Relaxed surfaces of ZrN (Fm-3m)

Miller indices refer to the conventional cell with roughly a = 4.6 Å. A slab's termination, or an adsorbate's site, needn't be the most stable one. Unless it was free, the lattice is the bulk crystal's, which may come from another functional.

A (100) slab with OH added as an adsorbate (HN16OZr16), relaxed in RPBE with the first 16 atoms held:
34
Lattice="6.5316 0 0 0 6.5316 0 0 0 21.9278" pbc="T T F"
N 1.633 1.633 6.203
N 4.899 1.633 6.203
N 1.633 4.899 6.203
N 4.899 4.899 6.203
Zr 0 0 6.367
Zr 3.266 0 6.367
Zr 0 3.266 6.367
Zr 3.266 3.266 6.367
N 0 0 8.529
N 3.266 0 8.529
N 0 3.266 8.529
N 3.266 3.266 8.529
Zr 1.633 1.633 8.583
Zr 4.899 1.633 8.583
Zr 1.633 4.899 8.583
Zr 4.899 4.899 8.583
Zr 3.292 3.291 10.821
Zr 6.507 3.291 10.82
Zr 3.292 6.506 10.821
Zr 6.507 6.507 10.82
N 1.634 1.633 10.942
N 4.899 1.633 10.896
N 1.634 4.899 10.896
N 4.9 4.899 10.977
Zr 1.634 1.633 13.041
Zr 4.899 1.633 13.042
Zr 1.633 4.899 13.041
N 0.012 0.011 13.158
N 3.256 0.01 13.16
N 0.012 3.255 13.158
N 3.256 3.256 13.16
Zr 4.903 4.899 13.401
O 4.907 4.899 15.398
H 4.539 4.899 16.287

A (100) slab with OH added as an adsorbate (HN16OZr16), relaxed in RPBE with the first 16 atoms held:
34
Lattice="6.5316 0 0 0 6.5316 0 0 0 21.9278" pbc="T T F"
N 1.633 1.633 6.203
N 4.899 1.633 6.203
N 1.633 4.899 6.203
N 4.899 4.899 6.203
Zr 0 0 6.367
Zr 3.266 0 6.367
Zr 0 3.266 6.367
Zr 3.266 3.266 6.367
N 0 0 8.529
N 3.266 0 8.529
N 0 3.266 8.529
N 3.266 3.266 8.529
Zr 1.633 1.633 8.583
Zr 4.899 1.633 8.583
Zr 1.633 4.899 8.583
Zr 4.899 4.899 8.583
Zr 0.001 0.019 10.808
Zr 3.267 0.035 10.845
Zr 0.001 3.241 10.803
Zr 3.267 3.228 10.836
N 1.643 4.896 10.9
N 4.89 4.896 10.9
N 1.626 1.63 10.981
N 4.908 1.63 10.983
N 0.001 3.359 13.033
Zr 1.638 4.892 13.026
Zr 4.896 4.894 13.026
N 0.002 6.411 13.045
Zr 1.584 1.638 13.216
Zr 4.953 1.641 13.22
N 3.269 3.241 13.237
N 3.268 0.015 13.252
O 0.006 1.694 14.98
H 0.011 0.848 15.461
